Relaxed point defects in Ru3Si (P4/mmm)

Each is one defect in a periodic cell, named by the atoms that it adds and removes. Nearby atoms may have rearranged, and its site needn't be the most stable one. Unless it was free, the lattice is the bulk crystal's, which may come from another functional.

Fe in place of one Ru atom (FeRu47Si16, net moment 3.4 μB), relaxed in PBEsol:
64
Lattice="5.5946 5.5946 -6.5757 5.5946 -5.5946 -6.5757 -5.5946 -5.5946 -6.5757" pbc="T T T"
Ru 4.186 -4.186 -17.921
Ru 4.203 -4.203 -14.999
Ru 2.806 -5.595 -13.151
Ru 2.807 -2.807 -13.151
Ru 5.595 -2.806 -13.151
Ru -1.401 -6.987 -11.318
Ru 1.401 -6.987 -11.318
Ru -1.401 -4.203 -11.318
Ru 1.401 -4.203 -11.318
Ru 4.203 -4.203 -11.303
Ru -1.409 -1.409 -11.345
Ru 1.409 -1.409 -11.345
Ru 4.203 -1.401 -11.318
Ru 6.987 -1.401 -11.318
Ru 1.409 1.409 -11.345
Ru 4.203 1.401 -11.318
Ru 6.987 1.401 -11.318
Si 0 -8.398 -9.881
Si 0 -5.595 -9.863
Si 0 -2.791 -9.881
Si 2.797 -2.797 -9.863
Si 0 0 -9.907
Si 2.791 0 -9.881
Si 5.595 0 -9.863
Si 8.398 0 -9.881
Si -2.803 -5.595 -9.846
Si 2.803 -5.595 -9.846
Si 5.595 -2.803 -9.846
Si 5.595 2.803 -9.846
Ru -1.392 -6.996 -8.409
Ru 1.392 -6.996 -8.409
Ru -1.392 -4.193 -8.409
Ru 1.392 -4.193 -8.409
Ru 4.186 -4.186 -8.382
Ru -1.392 -1.392 -8.423
Ru 1.392 -1.392 -8.423
Ru 4.193 -1.392 -8.409
Ru 6.996 -1.392 -8.409
Ru 1.392 1.392 -8.423
Ru 4.193 1.392 -8.409
Ru 6.996 1.392 -8.409
Ru -2.755 -5.595 -6.576
Ru 0 -5.595 -6.576
Ru 2.755 -5.595 -6.576
Ru -2.788 -2.788 -6.576
Ru 0 -2.788 -6.576
Ru 2.788 -2.788 -6.576
Ru 5.595 -2.755 -6.576
Ru 0 0 -6.576
Ru 2.788 0 -6.576
Ru 5.595 0 -6.576
Ru 2.788 2.788 -6.576
Ru 5.595 2.755 -6.576
Ru -1.392 -1.392 -4.728
Ru 1.392 -1.392 -4.728
Ru 1.392 1.392 -4.728
Si -2.797 -2.797 -3.288
Si 2.797 -2.797 -3.288
Si 2.797 2.797 -3.288
Si 0 0 -3.245
Ru -1.409 -1.409 -1.806
Ru 1.409 -1.409 -1.806
Ru 1.409 1.409 -1.806
Fe 0 0 0

Fe in place of one Si atom (FeRu48Si15, net moment 3.1 μB), relaxed in PBEsol:
64
Lattice="5.5946 5.5946 -6.5757 5.5946 -5.5946 -6.5757 -5.5946 -5.5946 -6.5757" pbc="T T T"
Ru 4.184 -4.184 -17.921
Si 2.837 -5.595 -16.439
Si 5.595 -2.837 -16.439
Ru 4.184 -4.184 -14.958
Ru 2.797 -2.797 -13.151
Ru 2.793 -5.595 -13.143
Ru 5.595 -2.793 -13.143
Ru -1.395 -6.998 -11.318
Ru 1.395 -6.998 -11.318
Ru -1.395 -4.191 -11.318
Ru 1.395 -4.191 -11.318
Ru 4.196 -4.196 -11.316
Ru -1.411 -1.411 -11.345
Ru 1.411 -1.411 -11.345
Ru 4.191 -1.395 -11.318
Ru 6.998 -1.395 -11.318
Ru 1.411 1.411 -11.345
Ru 4.191 1.395 -11.318
Ru 6.998 1.395 -11.318
Si -2.789 -5.595 -9.863
Si 0 -5.595 -9.863
Si 2.789 -5.595 -9.863
Si 0 -2.758 -9.863
Si 2.797 -2.797 -9.863
Si 5.595 -2.789 -9.863
Fe 0 0 -9.863
Si 2.758 0 -9.863
Si 5.595 0 -9.863
Si 5.595 2.789 -9.863
Ru -1.395 -6.998 -8.409
Ru 1.395 -6.998 -8.409
Ru -1.395 -4.191 -8.409
Ru 1.395 -4.191 -8.409
Ru 4.196 -4.196 -8.411
Ru -1.411 -1.411 -8.382
Ru 1.411 -1.411 -8.382
Ru 4.191 -1.395 -8.409
Ru 6.998 -1.395 -8.409
Ru 1.411 1.411 -8.382
Ru 4.191 1.395 -8.409
Ru 6.998 1.395 -8.409
Ru -2.793 -5.595 -6.584
Ru 0 -5.595 -6.576
Ru 2.793 -5.595 -6.584
Ru -2.797 -2.797 -6.576
Ru 0 -2.802 -6.568
Ru 2.797 -2.797 -6.576
Ru 5.595 -2.793 -6.584
Ru 0 0 -6.567
Ru 2.802 0 -6.568
Ru 5.595 0 -6.576
Ru 2.797 2.797 -6.576
Ru 5.595 2.793 -6.584
Ru -1.398 -1.398 -4.741
Ru 1.398 -1.398 -4.741
Ru 1.398 1.398 -4.741
Si -2.798 -2.798 -3.288
Si 2.798 -2.798 -3.288
Si 0 0 -3.288
Si 2.798 2.798 -3.288
Ru -1.398 -1.398 -1.835
Ru 1.398 -1.398 -1.835
Ru 1.398 1.398 -1.835
Ru 0 0 -0.009
